Crystal record: ScSI (R-3m)

This crystal was derived from YSI (R-3m; itself a constructed crystal) by replacing Y by Sc.

How was it computed?
r2SCAN+D3(BJ): meta-GGA DFT (VASP), gave the structure
HSE06+D3(BJ): hybrid DFT (VASP), at the r2SCAN+D3(BJ) geometry
rev-vdW-DF2: plane-wave DFT (Quantum ESPRESSO), relaxed for itself

Computing times, on virtual CPUs of a shared Intel Xeon server
Method | k-points | One run
r2SCAN+D3(BJ) (VASP) | 7×7×7 | not given
rev-vdW-DF2 (Quantum ESPRESSO) | 7×7×7 | 3.6 min on 4 CPUs
TM (VASP) | 7×7×7 | not given
HSE06+D3(BJ) (VASP) | 4×4×4 | not given
DD-RSH-CAM (VASP) | 4×4×4 | not given
One run is the wall time to compute the 6-atom cell from scratch, at fixed geometry with those k-points, plus any analysis of its bands, orbitals and charges, which differs between methods. One run of DD-RSH-CAM (VASP) leaves out the run for its permittivity.

Spin-orbit coupling is left out of the properties listed below, though the crystal holds I. The formation energy's elemental references include the I2 molecule and the S8 molecule.

Where are the atoms?
The crystal is trigonal (R-3m). Its primitive cell in extended XYZ format, in Å:
6
Lattice="4.1986 0 0 -2.0993 -3.6361 0 0 2.4241 -10.7702" pbc="T T T"
S 2.099 -1.212 -4.411
S 0 0 -6.359
Sc 2.099 -1.212 -7.098
Sc 0 0 -3.672
I 2.099 1.212 -9.044
I 0 -2.424 -1.726

What does the calculation predict?
Property | r2SCAN+D3(BJ) | HSE06+D3(BJ) | rev-vdW-DF2
Band gap (eV) | 1.89 | 2.62 | 1.58
Formation energy (eV/atom) | −1.949 | n/a | −1.813
Volume per atom (Å³) | 27.40 | n/a | 27.32
Bulk modulus (GPa) | n/a | n/a | 27
Harmonic-mean electron mass (m_e) | 2.138 | n/a | n/a

In r2SCAN+D3(BJ) the gap is indirect; the valence edge is mainly S p and I p; the conduction edge is mainly Sc d. The machine-learned potential PET-OMAD-S+D3(BJ) disagrees on the volume per atom, giving 25.02 Å³.

What is known of its stability?
At 0 K, r2SCAN+D3(BJ) finds no imaginary vibration at the zone centre.